Relaxed surfaces of YNi2Co3 (P6/mmm)

Miller indices refer to the conventional cell with roughly a = 4.9 Å, c = 4.0 Å. A slab's termination, or an adsorbate's site, needn't be the most stable one. Unless it was free, the lattice is the bulk crystal's, which may come from another functional.

A (11-21) slab (30 Co, 20 Ni and 10 Y atoms, net moment 58.4 μB), relaxed in r2SCAN:
60
Lattice="8.4223 0 0 0 9.3538 0 0 0 25.6848" pbc="T T F"
Co 0 9.015 7.914
Y 4.211 7.14 8.641
Co 2.063 0.292 8.69
Co 6.359 0.292 8.69
Y 0 2.526 8.681
Ni 2.869 2.661 8.82
Ni 5.553 2.661 8.82
Co 2.064 4.92 8.785
Co 6.358 4.92 8.785
Ni 1.376 7.293 8.797
Ni 7.046 7.293 8.797
Co 4.211 0.855 9.642
Co 0 5.538 9.689
Ni 2.874 8.468 10.629
Ni 5.548 8.468 10.629
Co 2.104 1.473 10.758
Co 6.319 1.473 10.758
Ni 1.403 3.804 10.759
Ni 7.02 3.804 10.759
Co 2.139 6.164 10.777
Co 6.283 6.164 10.777
Y 0 8.492 10.842
Y 4.211 3.81 10.86
Co 0 2.097 11.784
Co 4.211 6.771 11.811
Y 4.211 0.291 12.832
Ni 1.454 0.411 12.836
Ni 6.969 0.411 12.836
Co 2.106 2.717 12.842
Co 6.317 2.717 12.842
Ni 2.758 5.024 12.849
Ni 5.665 5.024 12.849
Co 2.106 7.394 12.842
Co 6.317 7.394 12.842
Y 0 5.143 12.853
Co 4.211 3.337 13.901
Co 0 8.017 13.874
Y 0 1.624 14.825
Y 4.211 6.296 14.843
Ni 2.808 1.631 14.926
Ni 5.614 1.631 14.926
Co 2.107 3.961 14.927
Co 6.315 3.961 14.927
Co 2.072 8.625 14.908
Co 6.35 8.625 14.908
Ni 1.337 6.32 15.056
Ni 7.085 6.32 15.056
Co 0 4.58 16.043
Co 4.211 9.251 15.996
Co 2.147 0.515 16.9
Co 6.275 0.515 16.9
Ni 1.342 2.774 16.865
Ni 7.081 2.774 16.865
Ni 2.835 7.495 16.888
Ni 5.588 7.495 16.888
Y 4.211 2.909 17.004
Co 2.148 5.143 16.995
Co 6.274 5.143 16.995
Y 0 7.649 17.044
Co 4.211 5.774 17.771

A (10-10) slab (9 Co, 6 Ni and 3 Y atoms, net moment 17.8 μB), relaxed in r2SCAN with the first 6 atoms held:
18
Lattice="3.9952 0 0 0 4.8626 0 0 0 26.5298" pbc="T T F"
Co 1.998 0 11.861
Y 0 2.431 11.861
Ni 0 0 13.265
Co 1.998 1.216 13.967
Co 1.998 3.647 13.967
Ni 0 2.431 14.669
Y 0 0 7.772
Co 1.998 2.431 7.821
Ni 0 2.431 9.07
Co 1.998 1.185 9.766
Co 1.998 3.678 9.766
Ni 0 0 10.481
Y 0 0 16.072
Co 1.998 2.431 16.124
Ni 0 2.431 17.814
Co 1.998 1.217 18.162
Co 1.998 3.645 18.162
Ni 0 0 18.664

A (20-21) slab (36 Co, 24 Ni and 12 Y atoms, net moment 69.9 μB), relaxed in r2SCAN:
72
Lattice="4.8626 0 0 0 18.0645 0 0 0 26.4764" pbc="T T F"
Y 0 0.046 7.865
Ni 0 13.153 8.425
Ni 2.431 4.034 8.504
Co 1.183 6.165 8.631
Co 3.68 6.165 8.631
Co 1.251 15.253 8.627
Co 3.612 15.253 8.627
Co 2.431 1.684 8.726
Co 0 10.745 8.684
Ni 0 8.297 8.926
Ni 2.431 17.309 8.864
Y 2.431 12.55 9.496
Y 0 3.504 9.56
Ni 2.431 7.891 9.658
Ni 0 16.684 10.123
Co 1.234 9.79 10.413
Co 3.629 9.79 10.413
Co 0 14.311 10.448
Co 1.204 0.762 10.476
Co 3.659 0.762 10.476
Co 2.431 5.38 10.465
Ni 2.431 2.921 10.79
Ni 0 11.895 10.752
Y 0 7.095 11.293
Y 2.431 16.144 11.396
Ni 2.431 11.26 12.004
Ni 0 2.24 12.059
Co 2.431 8.789 12.195
Co 1.215 4.313 12.34
Co 3.647 4.313 12.34
Co 1.228 13.345 12.298
Co 3.635 13.345 12.298
Co 0 17.878 12.301
Ni 0 15.438 12.631
Ni 2.431 6.353 12.735
Y 2.431 1.58 13.242
Y 0 10.594 13.235
Ni 0 5.822 13.741
Ni 2.431 14.801 13.845
Co 1.216 7.861 14.136
Co 3.647 7.861 14.136
Co 2.431 12.36 14.176
Co 1.203 16.894 14.178
Co 3.659 16.894 14.178
Co 0 3.386 14.282
Ni 2.431 9.934 14.417
Ni 0 0.914 14.472
Y 0 14.094 15.08
Y 2.431 5.08 15.183
Ni 2.431 0.279 15.724
Ni 0 9.253 15.686
Co 0 6.795 16.012
Co 1.228 11.413 16.001
Co 3.635 11.413 16.001
Co 2.431 15.928 16.028
Co 1.198 2.384 16.064
Co 3.665 2.384 16.064
Ni 2.431 13.555 16.354
Ni 0 4.283 16.819
Y 2.431 8.67 16.917
Y 0 17.689 16.981
Ni 2.431 3.877 17.55
Ni 0 12.929 17.612
Co 2.431 1.429 17.792
Co 1.248 6.009 17.845
Co 3.614 6.009 17.845
Co 0 10.49 17.75
Co 1.181 14.986 17.85
Co 3.682 14.986 17.85
Ni 0 8.141 17.972
Ni 2.431 17.085 18.052
Y 2.431 12.128 18.611

A (10-11) slab (12 Co, 8 Ni and 4 Y atoms, net moment 23.5 μB), relaxed in r2SCAN with the first 8 atoms held:
24
Lattice="4.8626 0 0 2.4313 5.8048 0 0 0 25.9274" pbc="T T F"
Co 2.431 4.125 11.031
Ni 4.863 0.713 11.515
Co 1.216 2.597 12.481
Co 3.647 2.597 12.481
Y 4.863 5.5 12.481
Ni 2.431 4.481 13.447
Co 4.863 1.07 13.93
Ni 4.863 3.463 14.413
Ni 4.863 4.742 7.808
Co 2.431 1.395 8.299
Ni 2.431 3.846 8.449
Co 3.612 5.63 9.553
Co 6.114 5.63 9.553
Y 4.863 2.797 9.664
Ni 2.431 1.673 10.612
Y 2.431 2.492 15.377
Co 3.66 5.35 15.375
Co 6.065 5.35 15.375
Ni 4.863 1.385 16.381
Co 4.863 3.845 16.901
Ni 2.431 0.504 17.259
Co 1.268 2.365 18.144
Co 3.595 2.365 18.144
Y 2.431 5.118 18.163

A (20-21) slab (18 Co, 12 Ni and 6 Y atoms, net moment 34.9 μB), relaxed in r2SCAN with the first 14 atoms held:
36
Lattice="4.8626 0 0 2.4313 9.0322 0 0 0 25.8555" pbc="T T F"
Ni 2.431 2.88 10.755
Y 4.863 7.069 11.375
Ni 4.863 2.225 11.996
Co 1.216 4.32 12.307
Co 3.647 4.32 12.307
Co 2.431 8.836 12.307
Ni 2.431 6.414 12.617
Y 2.431 1.571 13.238
Ni 4.863 5.76 13.859
Co 4.863 3.338 14.17
Co 3.647 7.854 14.17
Co 6.078 7.854 14.17
Ni 4.863 0.917 14.48
Y 2.431 5.105 15.101
Y 0.006 0.023 7.843
Ni 2.432 4.02 8.441
Co 3.677 6.174 8.615
Co 6.051 6.172 8.615
Co 2.433 1.66 8.693
Ni 4.869 8.236 8.854
Y 4.863 3.473 9.492
Ni 2.429 7.629 10.1
Co 2.431 5.263 10.436
Co 1.207 0.725 10.458
Co 3.659 0.727 10.458
Ni 2.43 0.284 15.724
Co 1.196 2.395 16.012
Co 3.665 2.395 16.011
Co 4.862 6.811 16.02
Ni 4.862 4.313 16.697
Y 2.43 8.661 16.954
Ni 2.43 3.891 17.472
Co 2.431 1.466 17.762
Co 3.607 5.987 17.814
Co 6.118 5.988 17.814
Ni 4.861 8.119 17.968

A (11-21) slab (15 Co, 10 Ni and 5 Y atoms, net moment 29.6 μB), relaxed in r2SCAN with the first 12 atoms held:
30
Lattice="6.2934 0 0 0.6577 6.259 0 0 0 24.6463" pbc="T T F"
Co 0.329 0.296 10.765
Ni 2.536 0.395 11.804
Co 4.744 1.438 11.804
Ni 0.658 2.481 11.804
Co 1.926 4.567 11.804
Y 5.073 4.567 11.804
Co 2.865 2.58 12.842
Y 0.658 0.592 13.881
Co 3.804 0.592 13.881
Ni 5.073 2.679 13.881
Co 0.987 3.722 13.881
Ni 3.194 4.765 13.881
Y 0.046 0.042 7.677
Ni 4.33 2.095 7.725
Co 6.591 3.113 7.746
Ni 2.536 4.088 7.725
Co 3.785 6.23 7.746
Co 4.748 4.275 8.643
Ni 4.444 0.186 9.7
Co 5.698 2.257 9.708
Ni 0.65 4.4 9.7
Co 2.84 5.43 9.708
Y 2.567 2.312 9.787
Co 5.38 4.845 14.955
Ni 5.116 0.767 15.881
Co 6.389 2.862 15.919
Ni 1.297 5.008 15.881
Co 3.514 6.055 15.919
Y 3.183 2.866 15.991
Co 1.024 0.922 16.745

A (30-31) slab (24 Co, 16 Ni and 8 Y atoms, net moment 47.3 μB), relaxed in r2SCAN with the first 18 atoms held:
48
Lattice="4.8626 0 0 2.4313 12.704 0 0 0 25.2327" pbc="T T F"
Co 4.863 4.258 10.961
Ni 4.863 1.908 11.623
Y 2.431 6.143 11.623
Ni 4.863 10.377 11.623
Co 3.647 12.495 11.623
Co 6.078 12.495 11.623
Co 4.863 8.027 12.285
Ni 2.431 1.443 12.947
Co 1.216 3.56 12.947
Co 3.647 3.56 12.947
Ni 4.863 5.677 12.947
Y 2.431 9.912 12.947
Co 4.863 11.797 13.61
Y 4.863 0.977 14.272
Ni 2.431 5.212 14.272
Co 3.647 7.329 14.272
Co 6.078 7.329 14.272
Ni 4.863 9.447 14.272
Co 1.219 1.11 7.74
Co 3.608 1.104 7.731
Ni 2.414 3.231 7.811
Y 4.776 7.601 7.803
Ni 2.395 11.656 7.879
Co 2.394 9.36 8.438
Ni 4.832 2.93 8.631
Co 1.177 4.937 8.931
Co 3.632 4.972 8.918
Ni 2.347 6.998 8.97
Y 4.82 11.311 8.992
Co 4.859 0.527 9.645
Y 2.43 2.362 10.272
Ni 4.862 6.567 10.281
Co 3.636 8.702 10.316
Co 6.045 8.7 10.322
Ni 2.378 10.855 10.305
Co 2.44 2.809 14.932
Y 4.867 4.72 15.592
Ni 2.435 8.986 15.642
Co 3.684 11.121 15.583
Co 6.047 11.112 15.593
Ni 2.435 0.434 15.959
Co 2.433 6.654 16.18
Ni 2.436 4.369 16.706
Ni 4.869 0.132 16.788
Y 4.866 8.485 16.841
Co 1.198 2.241 16.855
Co 3.689 2.242 16.853
Co 2.442 10.491 17.417

A (21-32) slab (27 Co, 18 Ni and 9 Y atoms, net moment 52.7 μB), relaxed in r2SCAN with the first 18 atoms held:
54
Lattice="6.2934 0 0 1.2209 10.4428 0 0 0 26.0886" pbc="T T F"
Co 3.71 9.784 11.385
Y 6.857 9.784 11.385
Ni 1.221 1.386 11.799
Co 5.307 2.408 12.007
Co 2.771 7.629 12.007
Ni 3.099 3.43 12.214
Co 1.831 5.475 12.629
Y 4.978 5.475 12.629
Ni 6.857 7.52 13.044
Co 0.892 3.321 13.252
Co 4.649 8.542 13.252
Ni 2.442 9.564 13.459
Y 3.099 1.166 13.874
Co 6.246 1.166 13.874
Ni 4.978 3.211 14.289
Co 2.771 4.233 14.497
Co 6.528 9.455 14.497
Ni 6.857 5.255 14.704
Co 0.566 1.831 7.838
Y 3.64 1.831 7.899
Ni 5.754 3.885 8.129
Co 3.516 4.839 8.351
Co 7.211 10.042 8.424
Ni 1.3 5.783 8.604
Y 3.089 8.054 8.792
Co 6.338 7.938 8.902
Ni 5.04 9.922 9.367
Co 1.574 0.55 9.47
Co 5.338 5.829 9.477
Ni 5.637 1.576 9.783
Co 4.361 3.633 10.143
Y 1.221 3.641 10.221
Ni 3.092 5.784 10.491
Co 3.416 1.477 10.775
Co 0.911 6.725 10.762
Ni 4.939 7.739 10.899
Y 2.451 7.249 15.127
Co 5.593 7.298 15.126
Ni 4.354 9.328 15.574
Co 2.12 10.352 15.74
Co 4.656 5.14 15.766
Ni 5.014 0.907 15.985
Y 0.626 3.044 16.282
Co 3.727 3.026 16.345
Co 6.615 6.14 16.931
Ni 2.61 4.999 17.036
Co 2.783 0.813 17.054
Ni 4.29 7.051 17.142
Co 2.958 9.119 17.547
Y 6.193 9.076 17.657
Ni 0.537 0.844 17.871
Co 4.61 1.746 18.125
Co 2.125 7.04 18.062
Ni 2.406 2.794 18.27

A (11-20) slab (30 Co, 20 Ni and 10 Y atoms, net moment 58.9 μB), relaxed in r2SCAN:
60
Lattice="7.9905 0 0 0 8.4223 0 0 0 27.4566" pbc="T T F"
Co 1.998 2.158 7.869
Co 1.998 6.265 7.869
Co 5.993 4.211 8.849
Y 0.108 0 8.924
Y 3.888 0 8.924
Ni 4.02 2.919 8.945
Ni 7.966 2.919 8.945
Co 1.998 4.211 8.926
Ni 4.02 5.504 8.945
Ni 7.966 5.504 8.945
Co 5.993 2.137 10.03
Co 5.993 6.285 10.03
Co 1.998 2.043 10.116
Co 1.998 6.379 10.116
Co 5.993 0 11.25
Co 1.998 0 11.332
Ni 4.034 1.393 11.293
Ni 7.952 1.393 11.293
Ni 4.034 7.029 11.293
Ni 7.952 7.029 11.293
Y 0.001 4.211 11.364
Y 3.994 4.211 11.364
Co 1.998 2.09 12.513
Co 5.993 2.111 12.532
Co 1.998 6.333 12.513
Co 5.993 6.311 12.532
Y 0 0 13.728
Y 3.995 0 13.728
Ni 0 2.725 13.728
Ni 3.995 2.725 13.728
Co 1.998 4.211 13.728
Co 5.993 4.211 13.729
Ni 0 5.697 13.728
Ni 3.995 5.697 13.728
Co 1.998 2.111 14.925
Co 5.993 2.09 14.943
Co 1.998 6.311 14.925
Co 5.993 6.333 14.943
Co 5.993 0 16.125
Y 3.996 4.211 16.093
Y 7.989 4.211 16.093
Co 1.998 0 16.207
Ni 0.039 1.393 16.164
Ni 3.957 1.393 16.164
Ni 0.039 7.029 16.164
Ni 3.957 7.029 16.164
Co 5.993 2.043 17.341
Co 5.993 6.379 17.341
Co 1.998 2.137 17.427
Co 1.998 6.285 17.427
Y 4.103 0 18.533
Y 7.883 0 18.533
Ni 0.025 2.919 18.512
Ni 3.971 2.919 18.512
Co 5.993 4.211 18.53
Ni 0.025 5.504 18.512
Ni 3.971 5.504 18.512
Co 1.998 4.211 18.607
Co 5.993 2.158 19.588
Co 5.993 6.265 19.588

A (0001) slab (9 Co, 6 Ni and 3 Y atoms, net moment 17.1 μB), relaxed in r2SCAN with the first 6 atoms held:
18
Lattice="4.8626 0 0 -2.4313 4.2112 0 0 0 25.2881" pbc="T T F"
Y 0 0 11.645
Ni 2.431 1.404 11.645
Ni 0 2.807 11.645
Co 2.431 0 13.643
Co -1.216 2.106 13.643
Co 1.216 2.106 13.643
Y 0 0 7.636
Ni 2.431 1.404 7.733
Ni 0 2.807 7.733
Co 2.431 0 9.644
Co -1.216 2.106 9.644
Co 1.216 2.106 9.644
Ni 2.431 1.404 15.628
Ni 0 2.807 15.628
Y 0 0 15.695
Co 2.431 0 17.642
Co -1.216 2.106 17.642
Co 1.216 2.106 17.642

A (30-32) slab (27 Co, 18 Ni and 9 Y atoms, net moment 52.6 μB), relaxed in r2SCAN with the first 24 atoms held:
54
Lattice="4.8626 0 0 0 14.649 0 0 0 25.0624" pbc="T T F"
Co 1.216 3.693 10.521
Co 3.647 3.693 10.521
Y 2.431 0.848 11.096
Ni 2.431 5.731 11.096
Co 2.431 8.172 11.096
Ni 2.431 10.614 11.096
Co 1.216 12.652 11.67
Co 3.647 12.652 11.67
Ni 0 0.041 12.244
Co 0 2.482 12.244
Ni 0 4.924 12.244
Y 0 9.807 12.244
Co 1.216 6.962 12.818
Co 3.647 6.962 12.818
Y 2.431 4.117 13.393
Ni 2.431 9 13.393
Co 2.431 11.441 13.393
Ni 2.431 13.883 13.393
Co 1.216 1.272 13.967
Co 3.647 1.272 13.967
Ni 0 3.309 14.541
Co 0 5.751 14.541
Ni 0 8.192 14.541
Y 0 13.075 14.541
Ni 0 8.05 7.805
Co 0 10.502 7.803
Ni 0 12.925 7.809
Y 0 3.441 7.897
Co 1.244 0.377 8.261
Co 3.618 0.377 8.261
Ni 2.431 7.303 8.642
Ni 2.431 2.392 8.776
Y 2.431 12.195 8.778
Co 2.431 4.917 8.899
Co 1.249 9.302 9.357
Co 3.614 9.302 9.357
Ni 0 1.621 9.908
Co 0 13.843 9.939
Y 0 6.599 10.034
Ni 0 11.4 9.964
Co 1.236 10.234 15.098
Co 3.627 10.234 15.098
Ni 2.431 2.597 15.632
Co 2.431 0.089 15.719
Y 2.431 7.358 15.676
Ni 2.431 12.079 15.943
Co 1.249 4.586 16.214
Co 3.614 4.586 16.214
Y 0 1.636 16.734
Ni 0 6.648 16.684
Co 0 9.074 16.724
Ni 0 11.502 16.718
Co 1.167 13.566 17.24
Co 3.695 13.566 17.24

A (11-22) slab (21 Co, 14 Ni and 7 Y atoms, net moment 41.9 μB), relaxed in r2SCAN with the first 18 atoms held:
42
Lattice="6.2934 0 0 0 8.4223 0 0 0 25.3325" pbc="T T F"
Co 1.926 0 10.737
Y 5.073 0 10.737
Ni 5.073 2.807 10.737
Ni 5.073 5.615 10.737
Co 0.987 2.106 11.509
Co 0.987 6.317 11.509
Ni 3.194 1.404 12.28
Co 0.047 4.211 12.28
Y 3.194 4.211 12.28
Ni 3.194 7.019 12.28
Co 5.401 2.106 13.052
Co 5.401 6.317 13.052
Y 1.315 0 13.824
Co 4.462 0 13.824
Ni 1.315 2.807 13.824
Ni 1.315 5.615 13.824
Co 3.523 2.106 14.596
Co 3.523 6.317 14.596
Y 2.626 0 7.763
Ni 2.519 2.933 7.763
Ni 2.519 5.489 7.763
Co 5.628 0 7.868
Co 4.682 2.033 8.428
Co 4.682 6.389 8.428
Ni 0.691 1.427 9.129
Ni 0.691 6.995 9.129
Y 0.559 4.211 9.166
Co 3.796 4.211 9.206
Co 2.852 2.103 9.957
Co 2.852 6.32 9.957
Y 5.768 4.211 15.328
Ni 5.698 1.347 15.385
Co 2.58 4.211 15.418
Ni 5.698 7.075 15.385
Co 1.671 2.11 16.186
Co 1.671 6.312 16.186
Ni 3.936 2.85 16.817
Ni 3.936 5.573 16.817
Co 0.625 0 16.905
Y 3.662 0 16.885
Co 6.121 2.231 17.561
Co 6.121 6.191 17.561
